Relaxed structures from a DFT study of Ag on Si's site next to interstitial H in Si (Fd-3m)

They can include metastable forms and reference structures, such as a clean host or a free molecule. Learned potentials proposed many of the starting structures, and made any amorphous part.

A periodic cell (AgHSi215, charge +1, net moment 1 μB), relaxed in HSE06:
217
Lattice="16.3327 0 0 0 0 16.3327 0 -16.3327 0" pbc="T T T"
Si 0.684 -15.651 0.695
Si 11.574 -15.658 0.675
Si 6.153 -15.643 0.71
Si 3.416 -12.919 0.7
Si 8.853 -12.929 0.677
Si 14.299 -12.934 0.679
Si 0.694 -10.19 0.698
Si 6.131 -10.206 0.682
Si 11.572 -10.211 0.677
Si 3.408 -7.48 0.686
Si 8.848 -7.486 0.681
Si 14.289 -7.491 0.677
Si 0.673 -4.788 0.705
Si 6.126 -4.76 0.682
Si 11.566 -4.767 0.677
Si 3.403 -2.042 0.69
Si 8.847 -2.041 0.679
Si 14.281 -2.049 0.692
Si 10.212 -14.291 2.036
Si 15.651 -14.291 2.048
Si 7.492 -11.568 2.04
Si 12.929 -11.572 2.037
Si 4.768 -8.846 2.042
Si 10.208 -8.849 2.039
Si 15.649 -8.844 2.045
Si 7.485 -6.126 2.041
Si 12.926 -6.13 2.035
Si 4.766 -3.404 2.048
Si 10.203 -3.408 2.037
Si 15.649 -3.408 2.047
Si 12.923 -0.684 2.046
Si 4.773 -14.288 2.054
Si 2.047 -11.563 2.052
Si 2.046 -6.132 2.054
Si 2.044 -0.683 2.051
Si 7.498 -0.684 2.054
Si 3.406 -15.651 3.406
Si 8.85 -15.651 3.402
Si 14.285 -15.654 3.402
Si 0.681 -12.927 3.403
Si 6.132 -12.925 3.408
Si 11.568 -12.93 3.397
Si 3.408 -10.202 3.408
Si 8.848 -10.208 3.402
Si 14.289 -10.211 3.397
Si 0.679 -7.49 3.398
Si 6.124 -7.484 3.404
Si 11.567 -7.489 3.399
Si 3.403 -4.762 3.407
Si 8.843 -4.765 3.402
Si 14.283 -4.771 3.398
Si 0.678 -2.045 3.404
Si 6.125 -2.04 3.406
Si 11.557 -2.046 3.399
Si 15.645 -6.14 4.748
Si 2.041 -14.29 4.76
Si 7.49 -14.288 4.766
Si 12.923 -14.292 4.758
Si 4.769 -11.565 4.765
Si 10.207 -11.571 4.761
Si 15.65 -11.567 4.759
Si 12.926 -8.853 4.758
Si 2.046 -8.834 4.756
Si 7.485 -8.847 4.763
Si 4.764 -6.122 4.766
Si 10.203 -6.129 4.76
Si 2.039 -3.403 4.765
Si 7.481 -3.405 4.764
Si 12.917 -3.412 4.753
Si 4.763 -0.68 4.766
Si 10.192 -0.686 4.756
Si 15.644 -0.686 4.758
Si 0.675 -15.653 6.11
Si 6.124 -15.652 6.125
Si 11.545 -15.653 6.102
Si 3.399 -12.926 6.12
Si 8.849 -12.929 6.126
Si 14.284 -12.927 6.116
Si 0.673 -10.183 6.101
Si 6.126 -10.206 6.128
Si 11.566 -10.211 6.121
Si 3.403 -7.481 6.126
Si 8.843 -7.486 6.123
Si 14.283 -7.49 6.117
Si 0.678 -4.791 6.097
Si 6.12 -4.761 6.127
Si 11.559 -4.767 6.121
Si 14.279 -2.053 6.107
Si 3.399 -2.038 6.127
Si 8.835 -2.042 6.125
Si 2.046 -11.528 7.447
Si 15.634 -3.452 7.437
Si 12.889 -0.694 7.442
Si 4.76 -14.282 7.484
Si 10.207 -14.294 7.485
Si 15.642 -14.3 7.466
Si 7.487 -11.569 7.485
Si 12.928 -11.57 7.484
Si 10.203 -8.851 7.481
Si 4.766 -8.841 7.485
Si 15.649 -8.841 7.479
Si 2.039 -6.123 7.485
Si 7.481 -6.124 7.483
Si 12.917 -6.135 7.476
Si 4.757 -3.399 7.489
Si 10.194 -3.407 7.481
Si 2.021 -0.682 7.479
Si 7.477 -0.679 7.491
Si 3.385 -15.66 8.848
Si 8.844 -15.652 8.846
Si 14.236 -15.661 8.783
Si 0.641 -12.863 8.779
Si 11.571 -12.932 8.846
Si 3.403 -10.199 8.846
Si 8.847 -10.21 8.847
Si 14.28 -10.195 8.839
Si 0.678 -7.485 8.843
Si 6.125 -7.482 8.848
Si 11.557 -7.489 8.842
Si 3.4 -4.762 8.85
Si 8.835 -4.763 8.846
Si 14.279 -4.781 8.835
Si 0.668 -2.111 8.777
Si 11.555 -2.05 8.838
Si 6.125 -12.928 8.85
Si 6.11 -2.035 8.853
Si 15.483 -0.859 10.029
Si 2.169 -14.042 10.05
Si 7.487 -14.289 10.208
Si 12.928 -14.308 10.2
Si 10.209 -11.572 10.206
Si 4.808 -11.519 10.202
Si 15.652 -11.539 10.201
Si 2.044 -8.837 10.205
Si 7.498 -8.834 10.204
Si 12.922 -8.842 10.205
Si 4.763 -6.122 10.208
Si 10.192 -6.132 10.202
Si 15.644 -6.131 10.202
Si 2.021 -3.409 10.206
Si 7.477 -3.397 10.209
Si 12.889 -3.446 10.194
Si 4.753 -0.666 10.223
Si 10.203 -0.685 10.203
H 0.02 -0.011 10.876
Si 14.311 -12.938 11.535
Si 11.563 -15.656 11.564
Si 6.129 -15.647 11.574
Si 3.454 -12.859 11.582
Si 8.848 -12.929 11.569
Si 0.684 -10.192 11.569
Si 6.153 -10.179 11.578
Si 11.574 -10.213 11.563
Si 3.406 -7.483 11.57
Si 8.85 -7.486 11.57
Si 14.285 -7.486 11.567
Si 0.675 -4.778 11.568
Si 6.124 -4.764 11.569
Si 11.545 -4.786 11.568
Si 14.236 -2.106 11.559
Si 3.386 -2.042 11.561
Si 8.844 -2.042 11.569
Ag 1.237 -15.278 11.946
Si 4.771 -14.289 12.933
Si 10.208 -14.294 12.927
Si 7.491 -11.567 12.932
Si 12.942 -11.576 12.928
Si 2.055 -11.533 12.937
Si 10.212 -8.853 12.93
Si 4.773 -8.834 12.933
Si 15.651 -8.84 12.93
Si 2.041 -6.128 12.931
Si 7.49 -6.122 12.933
Si 12.923 -6.13 12.928
Si 4.76 -3.405 12.939
Si 10.207 -3.403 12.927
Si 15.642 -3.422 12.921
Si 7.487 -0.68 12.932
Si 12.928 -0.688 12.913
Si 15.616 -14.167 13.052
Si 2.171 -0.841 13.179
Si 8.848 -15.652 14.292
Si 14.312 -15.685 14.281
Si 0.72 -12.879 14.341
Si 6.128 -12.925 14.295
Si 11.579 -12.939 14.282
Si 3.416 -10.188 14.302
Si 8.853 -10.211 14.292
Si 14.299 -10.209 14.287
Si 0.681 -7.485 14.294
Si 6.133 -7.48 14.296
Si 11.568 -7.491 14.29
Si 3.399 -4.769 14.295
Si 8.849 -4.762 14.292
Si 14.284 -4.772 14.294
Si 6.125 -2.038 14.293
Si 11.571 -2.042 14.289
Si 3.455 -15.639 14.361
Si 0.641 -2.11 14.358
Si 12.943 -14.293 15.644
Si 10.218 -11.573 15.648
Si 12.929 -8.851 15.649
Si 10.209 -0.682 15.649
Si 2.055 -14.284 15.687
Si 7.491 -14.289 15.654
Si 4.768 -11.564 15.656
Si 15.653 -11.536 15.685
Si 2.047 -8.836 15.658
Si 7.492 -8.848 15.652
Si 4.769 -6.123 15.656
Si 10.207 -6.127 15.65
Si 15.65 -6.129 15.654
Si 2.046 -3.442 15.693
Si 7.487 -3.403 15.652
Si 12.928 -3.404 15.651
Si 4.808 -0.686 15.702
Si 15.652 -0.687 15.681

A periodic cell (AgHSi215, charge -1, net moment 1 μB), relaxed in HSE06:
217
Lattice="16.3327 0 0 0 0 16.3327 0 -16.3327 0" pbc="T T T"
Si 0.687 -15.653 0.678
Si 6.157 -15.652 0.71
Si 11.572 -15.653 0.679
Si 3.408 -12.933 0.683
Si 8.852 -12.931 0.672
Si 14.301 -12.935 0.67
Si 0.689 -10.191 0.697
Si 6.129 -10.211 0.677
Si 11.574 -10.213 0.676
Si 3.409 -7.485 0.684
Si 8.85 -7.487 0.68
Si 14.293 -7.493 0.678
Si 0.683 -4.797 0.713
Si 6.126 -4.761 0.684
Si 11.572 -4.766 0.679
Si 3.407 -2.045 0.682
Si 8.851 -2.043 0.682
Si 14.292 -2.041 0.685
Si 4.773 -14.289 2.047
Si 10.211 -14.292 2.034
Si 15.657 -14.293 2.039
Si 2.049 -11.567 2.044
Si 7.492 -11.57 2.037
Si 12.936 -11.574 2.032
Si 4.77 -8.848 2.04
Si 10.212 -8.85 2.038
Si 15.656 -8.839 2.05
Si 7.487 -6.125 2.042
Si 12.933 -6.129 2.038
Si 4.764 -3.401 2.047
Si 10.21 -3.406 2.041
Si 15.654 -3.407 2.045
Si 2.046 -0.682 2.042
Si 12.927 -0.683 2.043
Si 2.048 -6.137 2.061
Si 7.502 -0.682 2.057
Si 3.406 -15.651 3.403
Si 14.291 -15.652 3.399
Si 8.855 -15.649 3.397
Si 0.683 -12.929 3.4
Si 6.132 -12.926 3.403
Si 11.571 -12.928 3.393
Si 3.409 -10.204 3.404
Si 8.849 -10.208 3.401
Si 14.293 -10.211 3.395
Si 0.682 -7.481 3.407
Si 6.126 -7.484 3.404
Si 11.571 -7.488 3.4
Si 3.405 -4.76 3.41
Si 8.846 -4.763 3.404
Si 14.29 -4.767 3.401
Si 0.682 -2.041 3.403
Si 6.125 -2.04 3.407
Si 11.566 -2.043 3.404
Si 2.046 -14.287 4.762
Si 7.5 -14.288 4.756
Si 12.926 -14.289 4.755
Si 4.77 -11.566 4.763
Si 10.213 -11.569 4.76
Si 15.654 -11.565 4.758
Si 12.933 -8.85 4.759
Si 2.048 -8.828 4.751
Si 7.487 -8.846 4.763
Si 4.766 -6.12 4.768
Si 10.208 -6.126 4.762
Si 15.652 -6.125 4.763
Si 2.043 -3.396 4.771
Si 7.482 -3.403 4.766
Si 12.928 -3.408 4.76
Si 4.766 -0.676 4.768
Si 10.191 -0.684 4.753
Si 15.652 -0.68 4.761
Si 0.679 -15.649 6.12
Si 6.14 -15.643 6.113
Si 11.537 -15.648 6.093
Si 3.407 -12.924 6.122
Si 8.851 -12.925 6.124
Si 14.29 -12.929 6.117
Si 0.683 -10.175 6.092
Si 6.126 -10.204 6.127
Si 11.572 -10.209 6.122
Si 3.405 -7.478 6.128
Si 8.846 -7.484 6.125
Si 14.29 -7.487 6.121
Si 0.681 -4.768 6.12
Si 6.12 -4.757 6.131
Si 11.565 -4.764 6.124
Si 3.399 -2.028 6.137
Si 8.836 -2.04 6.128
Si 14.288 -2.045 6.117
Si 2.039 -11.523 7.436
Si 12.877 -0.687 7.43
Si 4.779 -14.292 7.471
Si 10.206 -14.289 7.486
Si 15.652 -14.287 7.477
Si 7.489 -11.567 7.485
Si 12.933 -11.569 7.485
Si 4.764 -8.842 7.487
Si 10.21 -8.847 7.482
Si 15.654 -8.843 7.481
Si 2.043 -6.118 7.493
Si 7.482 -6.122 7.485
Si 12.928 -6.128 7.48
Si 4.759 -3.393 7.495
Si 10.197 -3.406 7.482
Si 15.654 -3.411 7.477
Si 2.044 -0.654 7.498
Si 7.476 -0.678 7.492
Si 8.842 -15.65 8.848
Si 14.216 -15.657 8.765
Si 3.4 -15.603 8.848
Si 0.682 -12.861 8.776
Si 6.125 -12.923 8.846
Si 11.573 -12.931 8.849
Si 3.407 -10.206 8.843
Si 8.851 -10.206 8.845
Si 14.292 -10.203 8.847
Si 0.682 -7.485 8.847
Si 6.125 -7.481 8.849
Si 11.566 -7.484 8.845
Si 8.836 -4.76 8.848
Si 14.288 -4.771 8.843
Si 0.692 -2.057 8.831
Si 11.557 -2.048 8.84
Si 3.398 -4.752 8.86
Si 6.102 -2.022 8.866
Si 15.429 -0.847 10.04
Si 2.101 -14.106 10.087
Si 7.48 -14.29 10.209
Si 12.935 -14.298 10.206
Si 10.209 -11.569 10.207
Si 15.658 -11.564 10.197
Si 4.807 -11.525 10.215
Si 2.046 -8.846 10.206
Si 7.503 -8.831 10.206
Si 12.927 -8.845 10.205
Si 4.766 -6.12 10.212
Si 10.191 -6.135 10.204
Si 15.652 -6.127 10.208
Si 12.878 -3.457 10.202
Si 2.044 -3.39 10.235
Si 7.476 -3.396 10.21
Si 4.726 -0.661 10.227
Si 10.204 -0.682 10.206
H 16.015 -16.214 10.999
Si 3.44 -12.882 11.532
Si 11.57 -15.656 11.565
Si 6.114 -15.647 11.574
Si 8.847 -12.931 11.568
Si 14.317 -12.942 11.565
Si 0.687 -10.21 11.567
Si 6.157 -10.178 11.569
Si 11.572 -10.21 11.568
Si 3.406 -7.485 11.57
Si 8.855 -7.491 11.572
Si 14.291 -7.489 11.569
Si 0.679 -4.768 11.572
Si 6.14 -4.776 11.578
Si 11.538 -4.795 11.573
Si 14.217 -2.122 11.564
Si 3.4 -2.041 11.618
Si 8.842 -2.04 11.571
Ag 1.138 -15.403 11.819
Si 4.735 -14.297 12.924
Si 10.211 -14.293 12.928
Si 2.058 -11.568 12.922
Si 7.485 -11.572 12.931
Si 12.941 -11.577 12.914
Si 10.212 -8.854 12.929
Si 4.774 -8.841 12.932
Si 15.657 -8.85 12.928
Si 2.046 -6.126 12.934
Si 7.5 -6.133 12.933
Si 12.926 -6.133 12.932
Si 4.779 -3.417 12.929
Si 10.206 -3.402 12.931
Si 15.652 -3.411 12.934
Si 7.48 -0.679 12.931
Si 12.935 -0.682 12.923
Si 15.657 -14.228 12.992
Si 2.102 -0.803 13.115
Si 3.44 -15.689 14.339
Si 8.847 -15.653 14.29
Si 14.317 -15.655 14.278
Si 0.7 -12.903 14.318
Si 6.113 -12.941 14.28
Si 11.584 -12.938 14.283
Si 3.408 -10.205 14.288
Si 8.852 -10.216 14.29
Si 14.301 -10.218 14.286
Si 0.683 -7.488 14.292
Si 6.132 -7.485 14.295
Si 11.571 -7.495 14.293
Si 3.407 -4.766 14.297
Si 8.851 -4.765 14.296
Si 14.29 -4.771 14.292
Si 6.125 -2.042 14.298
Si 11.573 -2.039 14.29
Si 0.682 -2.112 14.36
Si 7.485 -14.29 15.649
Si 12.941 -14.307 15.644
Si 4.766 -11.572 15.649
Si 10.22 -11.576 15.645
Si 12.936 -8.857 15.647
Si 2.058 -14.299 15.653
Si 15.67 -11.549 15.672
Si 7.492 -8.851 15.651
Si 2.049 -8.844 15.654
Si 4.77 -6.125 15.655
Si 10.213 -6.128 15.652
Si 15.654 -6.13 15.656
Si 2.039 -3.452 15.699
Si 7.489 -3.403 15.654
Si 12.933 -3.403 15.652
Si 4.807 -0.673 15.696
Si 10.209 -0.681 15.652
Si 15.658 -0.691 15.656

A periodic cell (AgHSi215, charge -2), relaxed in HSE06:
217
Lattice="16.3327 0 0 0 0 16.3327 0 -16.3327 0" pbc="T T T"
Ag 0.767 -15.566 0.636
Si 3.403 -12.931 0.643
Si 14.184 -2.149 0.637
Si 6.115 -15.651 0.681
Si 11.571 -15.655 0.683
Si 8.846 -12.932 0.68
Si 14.291 -12.909 0.733
Si 0.682 -10.218 0.681
Si 6.131 -10.203 0.676
Si 11.552 -10.189 0.685
Si 3.401 -7.487 0.68
Si 8.832 -7.501 0.683
Si 14.292 -7.49 0.682
Si 0.678 -4.762 0.683
Si 6.144 -4.781 0.685
Si 11.517 -4.816 0.687
Si 3.424 -2.042 0.733
Si 8.843 -2.042 0.682
H 15.883 -0.455 0.72
Si 4.739 -14.297 2.036
Si 10.21 -14.291 2.043
Si 2.036 -11.594 2.036
Si 7.482 -11.572 2.042
Si 12.91 -11.543 2.033
Si 4.761 -8.851 2.042
Si 15.654 -8.853 2.042
Si 10.197 -8.84 2.043
Si 2.042 -6.123 2.043
Si 7.493 -6.136 2.043
Si 12.929 -6.13 2.044
Si 4.79 -3.423 2.033
Si 10.203 -3.404 2.044
Si 15.651 -3.386 2.031
Si 7.48 -0.679 2.042
Si 12.947 -0.682 2.031
Si 15.645 -14.249 2.061
Si 2.085 -0.688 2.061
Si 3.417 -15.688 3.414
Si 8.846 -15.653 3.403
Si 14.299 -15.612 3.388
Si 0.646 -12.916 3.414
Si 6.113 -12.941 3.392
Si 11.576 -12.929 3.402
Si 3.393 -10.22 3.392
Si 8.845 -10.212 3.402
Si 14.291 -10.21 3.408
Si 0.681 -7.487 3.403
Si 6.121 -7.488 3.402
Si 11.569 -7.489 3.407
Si 3.404 -4.757 3.402
Si 8.845 -4.765 3.407
Si 14.298 -4.757 3.394
Si 0.721 -2.034 3.388
Si 6.123 -2.042 3.408
Si 11.576 -2.035 3.394
Si 2.039 -14.294 4.738
Si 15.66 -0.673 4.728
Si 7.482 -14.291 4.763
Si 12.92 -14.31 4.767
Si 4.759 -11.574 4.759
Si 10.21 -11.573 4.761
Si 15.665 -11.549 4.785
Si 2.042 -8.851 4.763
Si 7.484 -8.849 4.762
Si 12.932 -8.848 4.766
Si 4.76 -6.124 4.761
Si 10.21 -6.123 4.766
Si 15.652 -6.123 4.763
Si 2.023 -3.413 4.767
Si 7.485 -3.401 4.766
Si 12.936 -3.398 4.759
Si 4.784 -0.668 4.785
Si 10.21 -0.681 4.763
Si 0.682 -15.652 6.108
Si 6.144 -15.656 6.144
Si 11.56 -15.649 6.133
Si 3.394 -12.939 6.115
Si 8.847 -12.931 6.122
Si 14.291 -12.934 6.114
Si 0.677 -10.19 6.144
Si 6.122 -10.211 6.12
Si 11.57 -10.212 6.124
Si 3.402 -7.486 6.122
Si 8.847 -7.487 6.123
Si 14.291 -7.483 6.126
Si 0.684 -4.773 6.133
Si 6.121 -4.763 6.124
Si 11.574 -4.759 6.123
Si 3.399 -2.042 6.114
Si 8.85 -2.042 6.126
Si 14.305 -2.028 6.108
Si 4.764 -14.29 7.484
Si 10.206 -14.292 7.488
Si 15.655 -14.293 7.477
Si 2.044 -11.569 7.484
Si 7.486 -11.569 7.482
Si 12.934 -11.576 7.481
Si 4.764 -8.847 7.482
Si 10.209 -8.848 7.484
Si 15.653 -8.834 7.498
Si 2.041 -6.127 7.488
Si 7.485 -6.124 7.484
Si 12.932 -6.12 7.488
Si 4.757 -3.4 7.481
Si 10.213 -3.401 7.488
Si 15.653 -3.398 7.48
Si 2.04 -0.678 7.477
Si 7.499 -0.68 7.498
Si 12.935 -0.68 7.48
Si 3.401 -15.652 8.845
Si 8.86 -15.652 8.847
Si 14.295 -15.651 8.845
Si 0.681 -12.932 8.845
Si 6.127 -12.929 8.844
Si 11.572 -12.932 8.847
Si 3.404 -10.206 8.844
Si 8.848 -10.209 8.846
Si 14.292 -10.213 8.844
Si 0.681 -7.473 8.847
Si 6.124 -7.485 8.846
Si 11.571 -7.486 8.845
Si 3.401 -4.761 8.847
Si 8.847 -4.763 8.845
Si 14.294 -4.756 8.848
Si 0.682 -2.038 8.845
Si 6.12 -2.042 8.844
Si 11.577 -2.039 8.848
Si 2.043 -14.29 10.211
Si 7.503 -14.29 10.193
Si 12.934 -14.292 10.21
Si 4.765 -11.568 10.205
Si 10.212 -11.57 10.208
Si 15.654 -11.57 10.208
Si 12.931 -8.852 10.205
Si 2.043 -8.83 10.193
Si 7.486 -8.847 10.207
Si 4.763 -6.122 10.208
Si 10.209 -6.125 10.207
Si 15.653 -6.123 10.207
Si 2.042 -3.399 10.21
Si 7.481 -3.402 10.205
Si 12.936 -3.397 10.215
Si 4.763 -0.679 10.208
Si 10.211 -0.68 10.207
Si 15.656 -0.677 10.212
Si 6.15 -15.648 11.542
Si 0.685 -10.183 11.542
Si 0.682 -15.651 11.579
Si 11.566 -15.654 11.566
Si 3.408 -12.926 11.568
Si 8.851 -12.93 11.57
Si 14.3 -12.938 11.579
Si 6.125 -10.208 11.569
Si 11.573 -10.212 11.57
Si 3.403 -7.482 11.57
Si 8.847 -7.486 11.569
Si 14.292 -7.49 11.564
Si 0.679 -4.768 11.566
Si 6.121 -4.76 11.571
Si 11.57 -4.763 11.567
Si 3.395 -2.033 11.579
Si 8.843 -2.041 11.564
Si 14.297 -2.036 11.581
Si 4.799 -14.298 12.895
Si 10.213 -14.289 12.935
Si 7.487 -11.57 12.93
Si 12.937 -11.571 12.935
Si 2.035 -11.535 12.895
Si 10.21 -8.85 12.928
Si 4.763 -8.846 12.93
Si 15.653 -8.848 12.927
Si 2.044 -6.12 12.935
Si 7.483 -6.123 12.928
Si 12.93 -6.131 12.922
Si 4.762 -3.396 12.935
Si 10.202 -3.403 12.922
Si 15.664 -3.408 12.933
Si 7.485 -0.68 12.927
Si 12.926 -0.669 12.933
Si 15.671 -14.282 12.952
Si 2.051 -0.663 12.952
Si 8.846 -15.652 14.291
Si 3.438 -15.61 14.265
Si 14.276 -15.637 14.3
Si 0.724 -12.895 14.265
Si 6.123 -12.928 14.287
Si 11.578 -12.932 14.303
Si 3.405 -10.21 14.287
Si 8.848 -10.21 14.29
Si 14.304 -10.216 14.3
Si 0.682 -7.487 14.291
Si 6.124 -7.485 14.29
Si 11.57 -7.49 14.289
Si 3.401 -4.755 14.303
Si 8.843 -4.763 14.29
Si 14.287 -4.774 14.286
Si 0.696 -2.058 14.299
Si 6.117 -2.03 14.3
Si 11.559 -2.046 14.286
Si 2.095 -14.238 15.56
Si 10.178 -6.155 15.648
Si 12.845 -3.489 15.637
Si 15.503 -0.831 15.565
Si 7.481 -14.292 15.652
Si 12.942 -14.272 15.686
Si 4.773 -11.56 15.661
Si 10.209 -11.567 15.655
Si 15.658 -11.59 15.657
Si 2.041 -8.852 15.652
Si 12.931 -8.85 15.651
Si 7.483 -8.85 15.651
Si 4.766 -6.125 15.655
Si 15.652 -6.127 15.653
Si 2.061 -3.391 15.686
Si 7.483 -3.403 15.651
Si 4.744 -0.675 15.657
Si 10.206 -0.681 15.653
